Relaxed structures: AlVO4

One point defect at a time was put into AlVO4: O vacancy (next to 2 Al and 1 V); O vacancy (next to 1 Al and 2 V); Li interstitial. The perfect cell has 24 atoms. Its lattice was held, and the atoms relaxed.

AlVO4 (P2/c), relaxed in HSE06:
{"group": "P2/c", "cell": {"a": 4.339, "b": 5.342, "c": 4.668, "beta": 90.04}, "sites": [["Al", "2f", 0.5, 0.1656, 0.75], ["O", "4g", 0.2262, 0.3814, 0.9285], ["O", "4g", 0.2663, 0.121, 0.4108], ["V", "2e", 0, 0.3206, 0.25]]}

A neutral O vacancy (next to 2 Al and 1 V) in AlVO4 (P2/c), 24-atom cell, spin-polarized, relaxed in HSE06:
23
Lattice="-4.2325 0 -4.7627 4.4443 0 -4.5713 4.3384 -5.3424 0.0957" pbc="T T T"
V 2.368 -3.626 -8.12
Al 0.072 -0.844 -8.147
O 3.67 -4.692 -7.377
O 3.346 -2.09 -7.335
O 1.153 -0.671 -6.609
O 1.313 -3.424 -6.498
V 2.255 -1.82 -5.888
Al 4.495 -4.513 -5.748
O -1.078 -3.26 -5.106
O -0.937 -0.632 -5.109
O 3.573 -0.552 -4.994
O 3.27 -3.34 -4.906
O 1.274 -2.108 -4.201
O 5.564 -1.957 -4.154
O 5.434 -4.721 -4.15
Al 0.062 -0.869 -3.51
V 2.41 -3.247 -3.348
O 3.311 -4.741 -2.787
O 3.31 -2.057 -2.563
O 1.262 -3.344 -1.984
O 1.116 -0.711 -1.903
Al 4.138 -4.464 -1.238
V 2.118 -1.728 -0.956

A neutral O vacancy (next to 2 Al and 1 V) in AlVO4 (P2/c), 24-atom cell, spin-polarized, relaxed in PBEsol:
23
Lattice="-4.239 0 -4.7877 4.4564 0 -4.6 4.3477 -5.3486 0.0939" pbc="T T T"
V 2.401 -3.591 -8.179
Al 0.074 -0.89 -8.182
O 3.646 -4.699 -7.436
O 3.366 -2.064 -7.359
O 1.171 -0.654 -6.652
O 1.332 -3.374 -6.591
V 2.286 -1.814 -5.902
Al 4.5 -4.518 -5.778
O -1.036 -3.326 -5.086
O -0.905 -0.639 -5.142
O 3.266 -3.357 -4.968
O 3.515 -0.61 -5.019
O 1.282 -2.081 -4.271
O 5.471 -4.701 -4.169
O 5.571 -1.977 -4.156
Al 0.087 -0.846 -3.537
V 2.39 -3.289 -3.381
O 3.327 -4.752 -2.808
O 3.296 -2.069 -2.55
O 1.243 -3.328 -1.958
O 1.059 -0.625 -1.888
Al 4.201 -4.526 -1.263
V 2.129 -1.749 -0.995

A neutral O vacancy (next to 2 Al and 1 V) in AlVO4 (P2/c), 24-atom cell, spin-polarized, relaxed in r2SCAN:
23
Lattice="-4.239 0 -4.7881 4.4511 0 -4.5958 4.3451 -5.3538 0.0962" pbc="T T T"
V 2.383 -3.607 -8.177
Al 0.06 -0.851 -8.185
O 3.661 -4.7 -7.414
O 3.361 -2.078 -7.38
O 1.154 -0.662 -6.648
O 1.316 -3.419 -6.548
V 2.26 -1.829 -5.919
Al 4.498 -4.526 -5.777
O -1.054 -3.297 -5.132
O -0.924 -0.635 -5.133
O 3.556 -0.57 -5.013
O 3.276 -3.355 -4.942
O 5.449 -4.721 -4.175
O 1.275 -2.099 -4.236
O 5.556 -1.955 -4.161
Al 0.08 -0.857 -3.531
V 2.403 -3.271 -3.37
O 3.325 -4.756 -2.798
O 3.305 -2.059 -2.573
O 1.247 -3.344 -1.976
O 1.093 -0.681 -1.902
Al 4.177 -4.516 -1.25
V 2.124 -1.75 -0.959

A neutral O vacancy (next to 1 Al and 2 V) in AlVO4 (P2/c), 24-atom cell, spin-polarized, relaxed in HSE06:
23
Lattice="-4.2325 0 -4.7627 4.4443 0 -4.5713 4.3384 -5.3424 0.0957" pbc="T T T"
Al 0.193 -0.803 -8.184
V 2.264 -3.603 -8.049
O 3.473 -4.667 -7.319
O 3.347 -2.084 -7.302
O 1.275 -3.324 -6.668
O 1.13 -0.484 -6.612
V 2.32 -1.716 -5.785
Al 4.37 -4.664 -5.693
O 3.402 -3.291 -5.042
O -0.895 -0.626 -4.981
O 3.486 -0.585 -4.968
O 1.09 -4.61 -4.271
O 1.289 -2.035 -4.31
O 5.608 -2.04 -4.208
O 5.466 -4.688 -4.15
V 2.401 -3.63 -3.62
Al 0.123 -0.907 -3.408
O 3.453 -4.737 -2.66
O 3.148 -2.093 -2.565
O 1.101 -0.757 -1.865
Al 4.262 -4.485 -1.043
V 2.298 -1.687 -1.018
O 3.002 -3.288 -0.414

A neutral O vacancy (next to 1 Al and 2 V) in AlVO4 (P2/c), 24-atom cell, spin-polarized, relaxed in PBEsol:
23
Lattice="-4.239 0 -4.7877 4.4564 0 -4.6 4.3477 -5.3486 0.0939" pbc="T T T"
Al 0.206 -0.804 -8.224
V 2.329 -3.569 -8.125
O 3.552 -4.698 -7.359
O 3.348 -2.055 -7.351
O 1.309 -3.297 -6.645
O 1.17 -0.588 -6.637
V 2.317 -1.775 -5.79
Al 4.434 -4.713 -5.729
O 3.425 -3.313 -5.095
O -0.903 -0.64 -5.009
O 3.455 -0.636 -5.016
O 1.117 -4.634 -4.278
O 1.261 -2.051 -4.278
O 5.596 -2.054 -4.252
O 5.454 -4.727 -4.162
V 2.412 -3.564 -3.691
Al 0.108 -0.859 -3.434
O 3.384 -4.667 -2.68
O 3.135 -2.083 -2.616
O 1.052 -0.677 -1.866
Al 4.318 -4.478 -1.071
V 2.27 -1.69 -1.054
O 3.038 -3.302 -0.4

A neutral O vacancy (next to 1 Al and 2 V) in AlVO4 (P2/c), 24-atom cell, spin-polarized, relaxed in r2SCAN:
23
Lattice="-4.239 0 -4.7881 4.4511 0 -4.5958 4.3451 -5.3538 0.0962" pbc="T T T"
Al 0.189 -0.804 -8.226
V 2.281 -3.593 -8.103
O 3.503 -4.689 -7.355
O 3.352 -2.074 -7.342
O 1.285 -3.319 -6.677
O 1.142 -0.512 -6.639
V 2.311 -1.731 -5.808
Al 4.382 -4.68 -5.723
O 3.407 -3.297 -5.073
O -0.9 -0.627 -5.003
O 3.477 -0.598 -5.003
O 1.093 -4.64 -4.294
O 1.275 -2.049 -4.316
O 5.457 -4.714 -4.17
O 5.604 -2.044 -4.235
V 2.406 -3.637 -3.64
Al 0.125 -0.894 -3.434
O 3.437 -4.726 -2.664
O 3.164 -2.082 -2.597
O 1.083 -0.727 -1.88
Al 4.295 -4.501 -1.053
V 2.298 -1.696 -1.041
O 3.026 -3.301 -0.415

A neutral Li interstitial in AlVO4 (P2/c), 24-atom cell, spin-polarized, relaxed in HSE06:
25
Lattice="-4.2325 0 -4.7627 4.4443 0 -4.5713 4.3384 -5.3424 0.0957" pbc="T T T"
Al 0.132 -0.809 -8.204
V 2.355 -3.569 -8.119
O 3.525 -4.719 -7.336
O 3.327 -2.006 -7.249
O 1.289 -3.259 -6.564
O 1.135 -0.641 -6.594
V 2.115 -1.78 -5.814
Al 4.471 -4.524 -5.738
Li 4.471 -2.071 -5.738
O -1.024 -3.259 -5.104
O -0.87 -0.641 -5.073
O 3.421 -0.667 -5.026
O 3.283 -3.318 -4.924
O 1.272 -2.03 -4.289
O 1.128 -4.687 -4.241
O 5.615 -2.006 -4.227
O 5.417 -4.719 -4.141
V 2.249 -3.648 -3.452
Al 0.133 -0.809 -3.464
O 3.369 -4.687 -2.664
O 3.225 -2.03 -2.615
O 1.215 -3.318 -1.98
O 1.076 -0.667 -1.879
Al 4.365 -4.533 -1.071
V 2.382 -1.78 -1.091

A neutral Li interstitial in AlVO4 (P2/c), 24-atom cell, spin-polarized, relaxed in PBEsol:
25
Lattice="-4.239 0 -4.7877 4.4564 0 -4.6 4.3477 -5.3486 0.0939" pbc="T T T"
V 2.364 -3.577 -8.167
Al 0.179 -0.823 -8.247
O 3.497 -4.7 -7.388
O 3.334 -2.026 -7.305
O 1.314 -3.285 -6.646
O 1.128 -0.619 -6.632
Al 4.484 -4.54 -5.773
Li 4.484 -2.083 -5.773
V 2.15 -1.772 -5.825
O -1.043 -3.285 -5.089
O -0.856 -0.619 -5.103
O 3.298 -3.316 -4.977
O 3.439 -0.666 -5.05
O 1.106 -4.701 -4.263
O 1.254 -2.042 -4.302
O 5.47 -4.7 -4.159
O 5.633 -2.026 -4.242
V 2.255 -3.62 -3.473
Al 0.093 -0.823 -3.488
O 3.404 -4.701 -2.684
O 3.256 -2.042 -2.644
O 1.213 -3.316 -1.97
O 1.072 -0.666 -1.897
Al 4.375 -4.532 -1.08
V 2.361 -1.772 -1.122

A neutral Li interstitial in AlVO4 (P2/c), 24-atom cell, spin-polarized, relaxed in r2SCAN:
25
Lattice="-4.239 0 -4.7881 4.4511 0 -4.5958 4.3451 -5.3538 0.0962" pbc="T T T"
V 2.358 -3.58 -8.163
Al 0.155 -0.816 -8.242
O 3.503 -4.717 -7.377
O 3.334 -2.017 -7.297
O 1.304 -3.284 -6.622
O 1.123 -0.619 -6.638
Al 4.478 -4.551 -5.769
Li 4.478 -2.083 -5.769
V 2.133 -1.778 -5.833
O -1.039 -3.284 -5.107
O -0.858 -0.619 -5.092
O 3.298 -3.326 -4.961
O 3.438 -0.664 -5.045
O 1.114 -4.7 -4.269
O 1.255 -2.036 -4.304
O 5.453 -4.717 -4.16
O 5.622 -2.017 -4.24
V 2.252 -3.642 -3.471
Al 0.11 -0.816 -3.488
O 3.391 -4.7 -2.673
O 3.249 -2.036 -2.638
O 1.206 -3.326 -1.981
O 1.066 -0.664 -1.897
Al 4.372 -4.547 -1.077
V 2.371 -1.778 -1.108
